Relaxed crystal structures

Cu2ZnIn2Se5 (C2221), relaxed in HSE06:
{"group": "C222_1", "cell": {"a": 29.136, "b": 5.806, "c": 5.799}, "sites": [["Zn", "4a", 0.7498, 0, 0], ["Cu", "4a", 0.9496, 0, 0], ["Cu", "4a", 0.3483, 0, 0], ["In", "4a", 0.1515, 0, 0], ["In", "4a", 0.5506, 0, 0], ["Se", "4b", 0, 0.2271, 0.25], ["Se", "8c", 0.899, 0.7503, 0.2265], ["Se", "8c", 0.7979, 0.2608, 0.2384]]}

Cu2ZnInGaSe5 (C2221), relaxed in HSE06:
{"group": "C222_1", "cell": {"a": 28.556, "b": 5.74, "c": 5.718}, "sites": [["Zn", "4a", 0.7489, 0, 0], ["Cu", "4a", 0.9523, 0, 0], ["Cu", "4a", 0.3527, 0, 0], ["In", "4a", 0.1486, 0, 0], ["Ga", "4a", 0.5479, 0, 0], ["Se", "4b", 0, 0.2509, 0.25], ["Se", "8c", 0.9045, 0.7393, 0.2406], ["Se", "8c", 0.7997, 0.2601, 0.2341]]}

Cu2ZnSnTe3Se (Cm), relaxed in HSE06:
{"group": "Cm", "cell": {"a": 8.503, "b": 8.571, "c": 7.378, "beta": 124.97}, "sites": [["Cu", "4b", 0, 0.2365, 0], ["Zn", "2a", 0.4794, 0, 0.4784], ["Sn", "2a", 0.0017, 0, 0.4836], ["Te", "2a", 0.6023, 0, 0.2142], ["Te", "4b", 0.1284, 0.2589, 0.7568], ["Se", "2a", 0.1197, 0, 0.2271]]}

Cu2ZnSnTe3Se (P1), relaxed in HSE06:
{"group": "P1", "cell": {"a": 6.05, "b": 6.048, "c": 7.406, "alpha": 65.68, "beta": 65.86, "gamma": 90.25}, "sites": [["Cu", "1a", 0.006, 0.006, 0.0115], ["Cu", "1a", 0.7698, 0.2431, 0.4882], ["Zn", "1a", 0.2416, 0.7671, 0.4912], ["Sn", "1a", 0.4877, 0.4887, 0.0048], ["Se", "1a", 0.1115, 0.1163, 0.256], ["Te", "1a", 0.6321, 0.6248, 0.2623], ["Te", "1a", 0.3709, 0.8996, 0.7403], ["Te", "1a", 0.8881, 0.361, 0.7413]]}
